Relaxed structures from a DFT study of a free-standing 0.35 nm thick (10-10) film of VSi2 (P6222); 5 atomic layers, both faces Si-terminated and cut 0.64 Å above the next Si layer

They can include metastable forms, forms that only their symmetry keeps from distorting, and reference structures, such as a clean host or a free molecule. Many lattices were held, and may come from another functional.

A film (6 Si and 2 V atoms), relaxed in PBEsol:
8
Lattice="4.5326 0 0 0 6.3219 0 0 0 17.6" pbc="T T F"
Si 1.195 3.039 7.568
Si 3.337 5.391 7.568
Si 0 1.054 8.352
V 3.399 3.225 8.8
V 1.133 5.204 8.8
Si 2.266 1.054 9.248
Si 1.071 3.039 10.032
Si 3.461 5.391 10.032

A film (6 Si and 2 V atoms), relaxed in r2SCAN:
8
Lattice="4.5326 0 0 0 6.3219 0 0 0 17.6" pbc="T T F"
Si 1.194 3.008 7.563
Si 3.339 5.421 7.563
Si 0 1.054 8.356
V 3.399 3.253 8.8
V 1.133 5.176 8.8
Si 2.266 1.054 9.244
Si 1.072 3.008 10.037
Si 3.46 5.421 10.037

A film (6 Si and 2 V atoms, net moment 2.2 μB), relaxed in r2SCAN:
8
Lattice="4.5326 0 0 0 6.3219 0 0 0 17.6" pbc="T T F"
Si 1.181 3.006 7.551
Si 3.352 5.423 7.551
Si 0 1.054 8.396
V 3.399 3.235 8.8
V 1.133 5.194 8.8
Si 2.266 1.054 9.204
Si 1.085 3.006 10.049
Si 3.447 5.423 10.049
